Relaxed point defects in Li6ZnGeSi2Te2Se8 (C2)

Each is one defect in a periodic cell, named by the atoms that it adds and removes. Nearby atoms may have rearranged, and its site needn't be the most stable one. Unless it was free, the lattice is the bulk crystal's, which may come from another functional.

Te in place of one Si atom (Ge3Li18Se24Si5Te7Zn3, charge +1, atomic moments summing to 0.7 μB), relaxed in r2SCAN+rVV10:
60
Lattice="6.4381 -8.7371 -0.0053 6.4381 8.7371 -0.0053 -0.2525 0 12.6575" pbc="T T T"
Se 8.347 -4.252 0.548
Se 8.405 1.525 0.54
Se 1.883 -1.399 0.568
Li 10.15 -2.688 1.348
Li 3.522 0.334 1.294
Li 10.151 3.156 1.315
Te 5.852 -1.222 1.589
Te 5.793 -7.355 1.98
Te 5.864 4.287 2.02
Li 7.895 -5.677 2.468
Li 7.977 0.244 2.582
Li 7.819 6.134 2.598
Se 3.116 -4.216 3.39
Se 9.723 -1.301 3.378
Se 3.26 1.642 3.409
Si 11.529 -0.117 3.944
Te 5.174 -2.911 3.998
Si 5.112 2.776 3.96
Se 6.843 1.386 4.495
Se 6.891 7.341 4.514
Se 7.105 -4.577 4.552
Li 9.009 -2.965 5.085
Li 2.43 0.029 5.113
Li 8.852 2.794 5.148
Se 10.891 1.364 5.572
Se 4.512 4.261 5.591
Se 4.275 -1.468 6.002
Zn 6.319 5.762 6.344
Zn 6.316 -6.017 6.403
Zn 6.252 -0.039 6.44
Se 8.108 -1.562 6.975
Se 1.737 1.337 7.125
Se 8.139 4.269 7.061
Li 10.101 -0.061 7.521
Li 3.694 2.892 7.543
Li 3.64 -3.112 7.8
Se 5.748 -4.388 8.16
Se 5.709 1.546 8.222
Se 5.716 7.318 8.176
Si 7.539 -3.048 8.624
Si 1.073 -0.133 8.739
Si 7.532 2.813 8.722
Se 9.371 -4.177 9.206
Se 9.357 1.63 9.219
Se 2.925 -1.255 9.293
Li 4.745 6.014 10.047
Li 4.744 -5.663 10.062
Li 4.744 0.225 10.068
Te 6.842 -1.49 10.522
Te 6.825 -7.332 10.672
Te 6.852 4.347 10.668
Li 8.976 0.221 11.245
Li 2.536 -2.676 11.313
Li 2.529 3.183 11.269
Se 4.301 -4.288 12.039
Se 10.698 -1.419 12.044
Se 4.315 1.559 12.063
Ge 6.222 -3.079 12.501
Ge 6.242 2.721 12.645
Ge 6.154 8.514 12.63

Te in place of one Ge atom (Ge2Li18Se24Si6Te7Zn3, charge +2), loosely relaxed in r2SCAN+rVV10:
60
Lattice="6.4381 -8.7371 -0.0053 6.4381 8.7371 -0.0053 -0.2525 0 12.6575" pbc="T T T"
Te 6.435 -2.92 -0.004
Ge 6.437 2.693 -0.004
Ge 6.433 8.479 -0.006
Se 8.344 1.479 0.537
Se 8.419 -4.296 0.596
Se 1.895 -1.45 0.59
Li 10.206 -2.63 1.414
Li 3.539 0.271 1.357
Li 10.1 3.075 1.392
Te 5.799 -7.38 1.977
Te 5.819 4.291 2
Te 5.773 -1.321 2.289
Li 7.809 -5.633 2.633
Li 8.057 0.271 2.622
Li 7.89 6.025 2.627
Se 3.302 -4.191 3.386
Se 9.731 -1.304 3.44
Se 3.223 1.66 3.397
Si 5.065 2.796 3.945
Si 11.562 -0.133 3.964
Si 5.096 -3.074 4.062
Se 6.927 -4.314 4.531
Se 6.849 1.444 4.457
Se 6.915 7.306 4.5
Li 8.991 -2.968 5.119
Li 2.436 0.01 5.112
Li 8.908 2.855 5.059
Se 4.455 -1.502 5.59
Se 10.906 1.375 5.553
Se 4.49 4.239 5.617
Zn 6.304 -5.942 6.321
Zn 6.309 -0.069 6.33
Zn 6.317 5.738 6.325
Se 8.146 4.239 7.029
Se 8.163 -1.508 7.065
Se 1.705 1.377 7.086
Li 3.638 -2.968 7.528
Li 10.186 0.001 7.526
Li 3.707 2.848 7.576
Se 5.698 -4.32 8.119
Se 5.708 7.305 8.147
Se 5.77 1.461 8.192
Si 7.533 -3.087 8.586
Si 1.058 -0.13 8.678
Si 7.567 2.794 8.696
Se 2.896 -1.291 9.199
Se 9.402 1.646 9.24
Se 9.336 -4.195 9.251
Li 4.802 -5.64 10.009
Li 4.572 0.283 10.024
Li 4.751 6.015 10.025
Te 6.851 -1.336 10.367
Te 6.816 -7.381 10.667
Te 6.832 4.286 10.653
Li 2.422 -2.604 11.23
Li 2.505 3.079 11.229
Li 9.083 0.263 11.279
Se 4.19 -4.278 12.034
Se 10.722 -1.457 12.056
Se 4.264 1.505 12.102

Li in place of one Se atom (Ge3Li19Se23Si6Te6Zn3, charge +1), loosely relaxed in r2SCAN+rVV10:
60
Lattice="6.4381 -8.7371 -0.0053 6.4381 8.7371 -0.0053 -0.2525 0 12.6575" pbc="T T T"
Ge 6.745 2.139 0.22
Se 8.338 -4.292 0.589
Se 1.827 -1.378 0.614
Li 9.519 0.147 0.631
Li 10.321 -2.901 1.301
Li 3.539 0.31 1.349
Li 10.202 3.553 1.444
Te 5.692 -7.265 1.855
Te 5.683 -1.459 1.952
Te 5.954 4.134 1.986
Li 7.833 -5.581 2.608
Li 7.731 6.102 2.652
Li 7.583 0.146 2.932
Se 9.663 -1.158 3.097
Se 3.229 1.681 3.431
Se 3.186 -4.02 3.501
Si 11.48 -0.012 3.85
Si 5.065 -2.906 4
Si 5.048 2.87 3.979
Se 6.874 -4.214 4.464
Se 6.764 7.405 4.513
Se 6.848 1.619 4.657
Li 8.884 -2.763 4.997
Li 2.432 0.018 5.109
Li 8.821 3.066 5.196
Se 10.85 1.526 5.409
Se 4.459 -1.439 5.641
Se 4.361 4.383 5.571
Zn 6.302 -5.81 6.273
Zn 6.186 5.788 6.405
Zn 6.253 0.029 6.462
Se 8.139 -1.454 7.116
Se 1.646 1.433 7.056
Se 8.048 4.35 7.214
Li 10.158 0.198 7.348
Li 3.639 -2.895 7.552
Li 3.646 2.984 7.567
Se 5.697 -4.285 8.153
Se 5.585 7.413 8.221
Se 5.649 1.567 8.278
Si 7.474 -2.98 8.708
Si 1.004 -0.04 8.691
Si 7.505 2.788 8.825
Se 2.798 -1.243 9.233
Se 9.345 -4.058 9.312
Se 9.349 1.586 9.282
Li 9.451 -0.919 9.804
Li 4.692 -5.612 10.021
Li 4.592 0.226 10.097
Li 5.065 5.79 10.129
Te 6.826 -7.248 10.643
Te 6.757 -1.441 10.661
Te 6.99 4.069 10.948
Li 2.463 -2.614 11.292
Li 2.644 3.167 11.339
Se 4.273 -4.23 12.01
Se 10.716 -1.428 11.986
Se 4.326 1.482 12.146
Ge 6.203 -3.085 12.646
Ge 6.187 8.566 12.557

Li in place of one Se atom (Ge3Li19Se23Si6Te6Zn3, charge +3), loosely relaxed in r2SCAN+rVV10:
60
Lattice="6.4381 -8.7371 -0.0053 6.4381 8.7371 -0.0053 -0.2525 0 12.6575" pbc="T T T"
Ge 6.414 -3.203 0.01
Ge 6.432 8.508 -0.006
Se 8.322 -4.364 0.594
Se 1.82 -1.51 0.573
Li 9.965 -2.609 1.329
Li 3.485 0.166 1.466
Li 4.227 -5.263 1.727
Te 5.711 -1.523 1.926
Te 5.879 -7.415 2.041
Te 5.729 4.354 2.112
Li 7.903 -5.582 2.664
Li 7.873 6.124 2.696
Li 7.774 0.079 2.754
Se 9.687 -1.288 3.416
Se 3.207 1.606 3.467
Se 3.21 -4.077 3.556
Si 5.083 -2.937 4.018
Si 11.515 -0.146 3.992
Si 4.992 2.765 4.074
Se 6.897 -4.233 4.475
Se 6.895 1.583 4.505
Se 6.827 7.269 4.614
Li 8.904 -2.872 5.191
Li 2.419 -0.041 5.193
Li 8.871 2.984 5.221
Se 10.913 1.484 5.472
Se 4.493 -1.436 5.619
Se 4.387 4.262 5.675
Zn 6.345 -5.858 6.261
Zn 6.332 -0.012 6.335
Zn 6.206 5.713 6.462
Se 1.648 1.382 7.125
Se 8.164 -1.437 7.172
Se 8.089 4.3 7.251
Li 10.237 0.124 7.365
Li 3.68 -2.862 7.534
Li 3.591 2.929 7.676
Se 5.725 -4.272 8.083
Se 5.653 1.503 8.191
Se 5.588 7.318 8.278
Si 7.458 -2.977 8.721
Si 0.98 -0.104 8.727
Si 7.469 2.703 8.738
Se 9.359 -4.017 9.33
Se 2.796 -1.279 9.277
Se 9.345 1.577 9.306
Li 9.385 -1.004 9.737
Li 4.689 -5.487 9.881
Li 4.648 0.179 9.991
Li 4.974 5.933 10.299
Te 6.71 -7.317 10.665
Te 6.698 -1.518 10.717
Te 7.006 4.125 10.889
Li 2.321 3.187 11.209
Li 2.69 -2.585 11.354
Li 10.118 1.339 11.736
Se 4.232 -4.446 12.079
Se 10.556 -1.216 12.073
Se 4.059 1.427 12.078
Ge 5.516 3.033 12.615

Li in place of one Se atom (Ge3Li19Se23Si6Te6Zn3, charge -1), loosely relaxed in r2SCAN+rVV10:
60
Lattice="6.4381 -8.7371 -0.0053 6.4381 8.7371 -0.0053 -0.2525 0 12.6575" pbc="T T T"
Ge 6.388 -3.113 0.027
Ge 6.363 2.757 0.013
Se 8.301 -4.273 0.628
Se 1.863 -1.4 0.588
Se 8.154 1.543 0.895
Li 9.894 -2.448 1.226
Li 3.631 0.241 1.33
Li 10.047 3.145 1.387
Te 5.552 4.512 1.748
Te 5.777 -7.324 1.958
Te 5.746 -1.534 2.032
Li 7.792 5.898 2.53
Li 7.851 -5.647 2.597
Li 7.515 0.509 3.16
Se 3.263 1.673 3.313
Se 9.654 -1.158 3.364
Se 3.216 -4.262 3.487
Si 5.245 2.77 3.691
Si 11.554 -0.123 3.922
Si 5.056 -3.055 3.993
Se 6.937 7.315 4.416
Se 6.888 -4.356 4.477
Li 2.626 -0.066 5
Li 8.907 -2.886 5.086
Li 8.996 2.592 5.089
Se 4.678 -1.476 5.549
Se 4.457 4.31 5.461
Se 11.026 1.307 5.635
Zn 7.057 0.109 5.777
Li 6.331 2.637 5.976
Zn 6.254 5.778 6.236
Zn 6.41 -5.921 6.334
Se 1.799 1.301 7.04
Se 8.131 4.182 6.975
Se 8.274 -1.685 7.209
Li 3.78 -2.927 7.403
Li 3.72 2.944 7.528
Li 10.127 -0.037 7.636
Se 5.778 1.517 8.11
Se 5.763 7.288 8.142
Se 5.761 -4.385 8.177
Si 1.136 -0.159 8.676
Si 7.603 -3.145 8.779
Si 7.511 2.81 8.756
Se 2.931 -1.372 9.227
Se 9.356 -4.383 9.414
Se 9.313 1.635 9.369
Li 4.77 0.162 9.925
Li 4.711 5.972 10.013
Li 4.761 -5.645 10.062
Te 6.854 -7.37 10.631
Te 6.826 -1.568 10.677
Te 6.855 4.349 10.687
Li 2.543 -2.662 11.329
Li 8.813 0.376 11.505
Li 2.504 3.037 11.467
Se 10.648 -1.297 11.931
Se 4.326 1.419 11.998
Se 4.249 -4.339 12.084
Ge 6.148 8.525 12.621

Li in place of one Se atom (Ge3Li19Se23Si6Te6Zn3, charge +2, atomic moments summing to 0.6 μB), loosely relaxed in r2SCAN+rVV10:
60
Lattice="6.4381 -8.7371 -0.0053 6.4381 8.7371 -0.0053 -0.2525 0 12.6575" pbc="T T T"
Ge 6.399 -3.173 0.014
Ge 6.217 2.491 0.139
Se 8.306 -4.33 0.606
Se 1.785 -1.538 0.603
Li 10.03 -2.641 1.314
Li 3.462 0.175 1.421
Li 4.143 -5.269 1.701
Te 5.702 -1.494 1.937
Te 5.87 -7.385 2.02
Te 5.72 4.266 2.038
Li 7.915 -5.585 2.665
Li 7.791 0.155 2.666
Li 7.738 6.032 2.7
Se 9.686 -1.256 3.379
Se 3.219 1.605 3.471
Se 3.209 -4.043 3.551
Si 5.085 -2.912 4.021
Si 11.513 -0.118 3.977
Si 5.014 2.802 4.027
Se 6.9 -4.218 4.473
Se 6.897 1.574 4.495
Se 6.826 7.313 4.616
Li 8.926 -2.856 5.16
Li 2.433 -0.021 5.193
Li 8.85 2.996 5.206
Se 10.907 1.508 5.464
Se 4.502 -1.424 5.638
Se 4.383 4.267 5.668
Zn 6.346 -5.842 6.265
Zn 6.334 0.025 6.349
Zn 6.19 5.732 6.448
Se 1.651 1.398 7.135
Se 8.168 -1.432 7.163
Se 8.073 4.306 7.226
Li 10.225 0.157 7.368
Li 3.64 -2.865 7.529
Li 3.64 2.925 7.675
Se 5.708 -4.257 8.077
Se 5.685 1.493 8.231
Se 5.576 7.34 8.284
Si 7.45 -2.968 8.715
Si 0.979 -0.095 8.735
Si 7.474 2.761 8.793
Se 9.34 -4.02 9.323
Se 2.776 -1.296 9.278
Se 9.365 1.607 9.303
Li 9.359 -0.97 9.721
Li 4.739 -5.492 9.903
Li 4.588 0.188 10.042
Li 4.94 5.914 10.314
Te 6.773 -7.297 10.696
Te 6.68 -1.507 10.702
Te 6.909 4.095 10.901
Li 2.506 -2.705 11.311
Li 2.455 3.226 11.278
Li 10.128 1.384 11.729
Se 4.219 -4.42 12.074
Se 10.54 -1.177 12.061
Se 4.037 1.429 12.086
Ge 6.181 8.508 12.65

Li in place of one Te atom (Ge3Li19Se24Si6Te5Zn3, charge +1), loosely relaxed in r2SCAN+rVV10:
60
Lattice="6.4381 -8.7371 -0.0053 6.4381 8.7371 -0.0053 -0.2525 0 12.6575" pbc="T T T"
Ge 6.407 8.651 0.418
Se 8.179 -4.568 0.645
Se 1.878 -1.684 0.615
Se 8.438 1.723 0.594
Li 9.006 4.298 0.819
Li 10.087 -2.851 1.089
Li 3.597 0.024 1.276
Li 5.659 -5.564 1.748
Te 5.892 -1.504 1.969
Te 5.796 4.269 2.002
Li 7.983 0.269 2.526
Li 7.947 5.961 2.75
Li 8.931 -4.825 2.993
Se 3.484 -4.39 3.23
Se 9.743 -1.39 3.313
Se 3.261 1.58 3.288
Si 5.161 -3.046 3.89
Si 5.117 2.668 3.898
Si 11.42 -0.451 4.335
Se 6.894 -4.468 4.406
Se 6.899 1.381 4.476
Se 6.922 7.274 4.579
Li 8.862 2.86 5.005
Li 2.538 0.017 5.089
Li 8.835 -2.968 5.217
Se 4.454 -1.629 5.529
Se 10.922 1.348 5.509
Se 4.435 4.19 5.508
Zn 6.415 -5.938 6.387
Zn 6.258 -0.124 6.352
Zn 6.253 5.607 6.436
Se 8.139 4.19 7.024
Se 8.122 -1.549 7.093
Se 1.75 1.307 7.063
Li 3.685 -3.043 7.484
Li 10.117 -0.045 7.614
Li 3.679 2.867 7.571
Se 5.704 7.274 8.149
Se 5.729 -4.367 8.156
Se 5.705 1.458 8.164
Si 7.531 -3.07 8.714
Si 1.101 -0.181 8.722
Si 7.518 2.744 8.706
Se 2.953 -1.372 9.144
Se 9.366 -4.197 9.269
Se 9.35 1.614 9.288
Li 4.691 0.148 10.028
Li 4.91 -5.795 10.05
Li 4.698 6.099 10.114
Te 6.776 4.297 10.619
Te 6.906 -7.534 10.707
Te 6.832 -1.535 10.661
Li 2.601 -2.708 11.213
Li 2.468 3.044 11.249
Li 9.013 0.244 11.39
Se 4.391 -4.499 12.114
Se 10.753 -1.352 12.121
Se 4.264 1.446 12.065
Ge 6.21 -3.133 12.629
Ge 6.153 2.658 12.611

Li in place of one Te atom (Ge3Li19Se24Si6Te5Zn3, charge +3), loosely relaxed in r2SCAN+rVV10:
60
Lattice="6.4381 -8.7371 -0.0053 6.4381 8.7371 -0.0053 -0.2525 0 12.6575" pbc="T T T"
Ge 6.563 -3.146 0.074
Se 2.048 -1.593 0.512
Se 8.459 -4.345 0.648
Se 8.487 1.602 0.588
Li 9.01 4.116 0.896
Li 10.305 -2.757 1.313
Li 3.737 0.201 1.302
Te 5.869 -1.487 2.001
Te 5.852 4.189 1.977
Li 5.213 -5.438 2.192
Li 7.941 0.268 2.58
Li 7.718 6.076 2.644
Li 8.785 -4.885 3.002
Se 3.238 -4.143 3.329
Se 3.247 1.583 3.307
Se 9.676 -1.386 3.392
Si 5.065 -2.956 3.939
Si 5.102 2.661 3.933
Se 6.718 -4.514 4.352
Si 11.329 -0.454 4.449
Se 6.881 1.39 4.51
Se 6.855 7.308 4.591
Li 2.546 -0.031 5.045
Li 8.779 2.919 5.012
Li 8.703 -3.043 5.22
Se 10.845 1.396 5.531
Se 4.392 4.213 5.484
Se 4.455 -1.581 5.621
Zn 6.342 -5.948 6.393
Zn 6.286 -0.111 6.394
Zn 6.211 5.596 6.422
Se 1.75 1.316 6.973
Se 8.112 4.237 7.033
Se 8.111 -1.595 7.116
Li 3.703 -3.076 7.493
Li 3.699 2.865 7.529
Li 10.069 -0.057 7.598
Se 5.73 -4.414 8.214
Se 5.704 1.486 8.173
Se 5.695 7.295 8.163
Si 1.148 -0.21 8.558
Si 7.532 -3.101 8.746
Si 7.514 2.764 8.679
Se 2.943 -1.383 9.153
Se 9.36 1.64 9.23
Se 9.369 -4.25 9.267
Li 4.731 0.117 9.976
Li 4.779 -5.737 10.127
Li 4.7 6.012 10.103
Te 7 -7.388 10.523
Te 6.803 -1.583 10.684
Te 6.85 4.279 10.664
Li 2.843 -2.935 11.139
Li 8.895 0.287 11.242
Li 2.678 3.152 11.367
Se 4.344 1.402 12.01
Ge 6.51 8.164 12.097
Se 10.801 -1.213 12.166
Se 4.53 -4.631 12.342
Ge 6.223 2.588 12.606

Li in place of one Te atom (Ge3Li19Se24Si6Te5Zn3, charge -1), loosely relaxed in r2SCAN+rVV10:
60
Lattice="6.4381 -8.7371 -0.0053 6.4381 8.7371 -0.0053 -0.2525 0 12.6575" pbc="T T T"
Ge 6.372 2.685 -0.006
Ge 0.088 0.005 0.412
Se 8.394 -4.375 0.477
Se 1.929 -1.711 0.585
Se 8.384 1.708 0.638
Li 9.146 4.214 0.886
Li 10.033 -2.57 1.297
Li 3.608 0.01 1.253
Te 5.872 -1.548 1.926
Te 5.747 4.315 2.002
Li 7.997 0.173 2.55
Li 7.911 6.016 2.733
Li 8.618 -5.06 2.781
Se 3.388 -4.327 3.343
Se 3.297 1.536 3.291
Li 5.157 -6.215 3.368
Se 9.692 -1.352 3.462
Si 11.61 -0.075 3.695
Si 5.156 -3.029 3.878
Si 5.106 2.708 3.905
Se 6.87 -4.454 4.442
Se 6.924 1.44 4.448
Se 6.867 7.236 4.53
Li 2.445 -0.103 5.01
Li 8.933 -2.971 5.16
Li 8.924 2.843 5.176
Se 4.492 -1.586 5.511
Se 10.88 1.345 5.632
Se 4.447 4.165 5.553
Zn 6.309 -0.076 6.307
Zn 6.264 5.713 6.325
Zn 6.277 -6.02 6.427
Se 8.138 -1.543 7.049
Se 1.757 1.306 6.971
Se 8.102 4.227 7.09
Li 3.689 -3.014 7.456
Li 10.138 -0.016 7.589
Li 3.656 2.844 7.565
Se 5.741 -4.322 8.145
Se 5.699 1.457 8.159
Se 5.72 7.283 8.159
Si 7.539 -3.022 8.692
Si 1.109 -0.144 8.652
Si 7.498 2.753 8.735
Se 2.96 -1.341 9.116
Se 9.403 -4.132 9.212
Se 9.301 1.589 9.344
Li 4.891 -5.795 9.983
Li 4.721 0.129 10.025
Li 4.701 6.175 10.17
Te 6.934 -7.477 10.601
Te 6.756 4.307 10.647
Te 6.841 -1.523 10.665
Li 2.485 3.061 11.146
Li 2.627 -2.712 11.187
Li 9.017 0.234 11.457
Se 4.385 -4.483 12.015
Se 4.247 1.458 12.042
Se 10.82 -1.284 12.2
Ge 6.216 -3.201 12.607

Li in place of one Te atom (Ge3Li19Se24Si6Te5Zn3, charge +2, atomic moments summing to 0.6 μB), loosely relaxed in r2SCAN+rVV10:
60
Lattice="6.4381 -8.7371 -0.0053 6.4381 8.7371 -0.0053 -0.2525 0 12.6575" pbc="T T T"
Ge 6.555 8.427 0.003
Se 1.963 -1.679 0.583
Se 8.43 1.68 0.608
Se 8.178 -4.546 0.658
Li 8.997 4.215 0.84
Li 10.113 -2.868 1.148
Li 3.658 0.08 1.31
Li 5.645 -5.354 1.838
Te 5.896 -1.49 1.982
Te 5.799 4.242 1.992
Li 7.986 0.267 2.569
Li 7.884 5.956 2.743
Li 8.896 -4.837 3.01
Se 3.44 -4.336 3.249
Se 3.252 1.583 3.302
Se 9.734 -1.402 3.356
Si 5.138 -3.015 3.911
Si 5.109 2.666 3.918
Se 6.854 -4.469 4.404
Si 11.387 -0.473 4.421
Se 6.891 1.388 4.493
Se 6.911 7.285 4.593
Li 8.839 2.879 5.011
Li 2.545 0.011 5.091
Li 8.8 -2.992 5.228
Se 10.906 1.367 5.523
Se 4.42 4.191 5.514
Se 4.45 -1.613 5.558
Zn 6.405 -5.936 6.39
Zn 6.267 -0.121 6.366
Zn 6.246 5.586 6.431
Se 8.135 4.198 7.039
Se 8.125 -1.557 7.102
Se 1.754 1.313 7.055
Li 3.699 -3.059 7.486
Li 10.101 -0.039 7.611
Li 3.694 2.87 7.579
Se 5.698 7.275 8.14
Se 5.742 -4.372 8.172
Se 5.703 1.46 8.173
Si 7.54 -3.07 8.725
Si 1.117 -0.211 8.658
Si 7.512 2.742 8.703
Se 2.954 -1.382 9.142
Se 9.369 -4.207 9.284
Se 9.355 1.624 9.274
Li 4.7 0.14 10.02
Li 4.844 -5.743 10.058
Li 4.722 6.06 10.081
Te 6.924 -7.474 10.623
Te 6.779 4.282 10.638
Te 6.846 -1.523 10.663
Li 2.635 -2.796 11.154
Li 2.525 3.083 11.297
Li 8.972 0.299 11.35
Se 4.396 -4.483 12.143
Se 10.719 -1.34 12.104
Se 4.265 1.425 12.058
Ge 6.217 -3.101 12.635
Ge 6.155 2.624 12.615

Li in place of one Si atom (Ge3Li19Se24Si5Te6Zn3, charge -3), loosely relaxed in r2SCAN+rVV10:
60
Lattice="6.4381 -8.7371 -0.0053 6.4381 8.7371 -0.0053 -0.2525 0 12.6575" pbc="T T T"
Ge 6.42 -3.061 0.052
Ge 6.395 8.572 0.09
Se 8.337 -4.332 0.512
Se 8.327 1.553 0.513
Se 1.857 -1.345 0.717
Li 10.002 -2.669 1.345
Li 3.85 0.153 1.256
Li 9.96 3.289 1.424
Te 5.707 4.306 1.91
Te 5.752 -7.241 2.029
Te 5.833 -1.549 1.965
Li 7.818 0.185 2.506
Li 8.009 -5.655 2.609
Li 7.818 5.919 2.638
Se 3.385 1.547 3.298
Se 9.709 -1.241 3.39
Se 9.48 4.469 3.414
Si 5.158 2.756 3.889
Si 11.528 -0.072 3.978
Li 5.082 -3.203 4.123
Se 7.123 -4.538 4.514
Se 6.933 1.475 4.475
Se 6.922 7.389 4.467
Li 8.943 2.863 5.027
Li 8.901 -3.005 5.078
Li 2.539 0.057 5.16
Se 4.564 4.288 5.506
Se 4.357 -1.409 5.698
Se 10.927 1.354 5.655
Zn 6.421 5.74 6.247
Zn 6.427 -5.906 6.256
Zn 6.15 -0.08 6.294
Se 8.136 -1.495 7.01
Se 8.241 4.291 7.061
Se 1.727 1.318 7.214
Li 3.706 2.92 7.463
Li 3.759 -2.801 7.561
Li 10.128 -0.043 7.58
Se 5.747 -4.317 8.121
Se 5.759 1.593 8.156
Se 5.747 7.274 8.155
Si 7.521 -2.989 8.621
Si 7.552 2.868 8.701
Si 1.098 -0.182 8.795
Se 9.361 -4.16 9.179
Se 9.36 1.67 9.279
Se 2.859 -1.373 9.465
Li 4.766 0.171 9.948
Li 4.764 -5.562 10.006
Li 4.731 6.033 10.05
Te 6.827 -1.536 10.606
Te 6.77 -7.352 10.685
Te 6.832 4.367 10.678
Li 2.475 3.175 11.211
Li 8.905 0.212 11.266
Li 2.505 -2.724 11.529
Se 4.249 1.541 11.931
Se 4.32 -4.351 12.059
Se 10.698 -1.388 12.072
Ge 6.148 2.705 12.603

Li in place of one Si atom (Ge3Li19Se24Si5Te6Zn3, charge -2, atomic moments summing to 0.6 μB), relaxed in r2SCAN+rVV10:
60
Lattice="6.4381 -8.7371 -0.0053 6.4381 8.7371 -0.0053 -0.2525 0 12.6575" pbc="T T T"
Ge 6.338 -3.165 0.024
Ge 6.35 8.56 0.05
Se 8.308 -4.311 0.55
Se 8.186 1.376 0.608
Se 1.826 -1.331 0.674
Li 3.787 0.173 1.23
Li 9.971 3.082 1.255
Li 10.033 -2.682 1.359
Te 5.789 4.34 1.919
Te 5.76 -7.259 2.013
Te 5.499 -1.829 2.055
Li 8.04 -5.715 2.587
Li 7.605 0.017 2.639
Li 7.852 6.021 2.648
Se 3.366 -4.061 3.096
Se 3.472 1.558 3.288
Se 9.687 -1.259 3.397
Si 5.206 2.804 3.899
Si 11.5 -0.064 3.953
Se 7.275 -4.619 4.549
Se 7.029 1.581 4.496
Se 6.908 7.428 4.491
Li 5.25 -3.334 4.551
Li 9.072 3.079 4.914
Li 8.945 -2.983 5.145
Li 2.531 0.118 5.146
Se 4.6 4.318 5.518
Se 4.402 -1.322 5.638
Se 10.917 1.409 5.606
Zn 6.47 -5.944 6.279
Zn 6.207 -0.009 6.307
Zn 6.41 5.789 6.296
Se 8.13 -1.469 7.054
Se 8.27 4.352 7.062
Se 1.742 1.301 7.242
Li 3.682 2.959 7.452
Li 3.77 -2.684 7.554
Li 10.14 -0.008 7.552
Se 5.719 -4.276 8.046
Se 5.746 1.635 8.142
Se 5.728 7.286 8.182
Si 7.492 -2.981 8.639
Si 7.567 2.874 8.674
Si 1.096 -0.192 8.82
Se 9.316 -4.164 9.196
Se 9.335 1.645 9.279
Se 2.865 -1.37 9.488
Li 4.778 -5.605 9.871
Li 4.745 0.213 9.943
Li 4.718 6.003 10.061
Te 6.757 -1.548 10.644
Te 6.754 -7.351 10.679
Te 6.852 4.343 10.682
Li 2.428 3.192 11.24
Li 8.86 0.202 11.279
Li 2.516 -2.76 11.531
Se 4.294 -4.472 11.945
Se 4.211 1.56 11.94
Se 10.654 -1.397 12.062
Ge 6.13 2.682 12.608

Li in place of one Ge atom (Ge2Li19Se24Si6Te6Zn3, charge -3), loosely relaxed in r2SCAN+rVV10:
60
Lattice="6.4381 -8.7371 -0.0053 6.4381 8.7371 -0.0053 -0.2525 0 12.6575" pbc="T T T"
Li 6.441 -3.427 -0.006
Ge 6.44 2.586 -0.005
Ge 6.436 8.644 -0.006
Se 8.544 -4.416 0.583
Se 1.893 -1.313 0.578
Se 8.315 1.394 0.616
Li 10.12 -2.777 1.275
Li 9.981 3.209 1.308
Li 3.772 0.197 1.439
Te 5.824 -7.218 2.002
Te 5.764 -1.602 2.024
Te 5.892 4.271 1.979
Li 8.019 -5.549 2.552
Li 7.718 0.103 2.637
Li 7.947 6.042 2.566
Se 9.757 -1.238 3.288
Se 3.249 -4.174 3.496
Se 3.323 1.639 3.481
Si 5.092 -2.947 3.949
Si 11.553 -0.052 3.881
Si 5.152 2.818 3.955
Se 6.912 7.359 4.449
Se 6.87 -4.347 4.469
Se 6.952 1.54 4.537
Li 8.906 -2.932 4.936
Li 2.546 -0.055 5.147
Li 8.965 2.923 5.177
Se 4.498 4.351 5.543
Se 10.929 1.359 5.587
Se 4.456 -1.579 5.724
Zn 6.309 -5.843 6.324
Zn 6.311 -0.083 6.323
Zn 6.311 5.842 6.323
Se 8.167 -1.576 6.923
Se 1.691 1.361 7.059
Se 8.125 4.352 7.097
Li 10.078 -0.054 7.501
Li 3.656 2.925 7.464
Li 3.715 -2.933 7.711
Se 5.671 1.545 8.106
Se 5.752 -4.342 8.179
Se 5.71 7.358 8.198
Si 7.53 -2.944 8.698
Si 7.472 2.821 8.687
Si 1.069 -0.051 8.763
Se 9.373 -4.173 9.147
Se 9.302 1.646 9.165
Se 2.865 -1.234 9.355
Li 4.907 0.104 10.001
Li 4.607 -5.545 10.095
Li 4.673 6.041 10.078
Te 6.8 -7.218 10.645
Te 6.859 -1.598 10.622
Te 6.729 4.272 10.665
Li 8.851 0.201 11.204
Li 2.649 3.198 11.33
Li 2.494 -2.772 11.359
Se 4.319 1.385 12.029
Se 4.077 -4.399 12.055
Se 10.727 -1.31 12.062
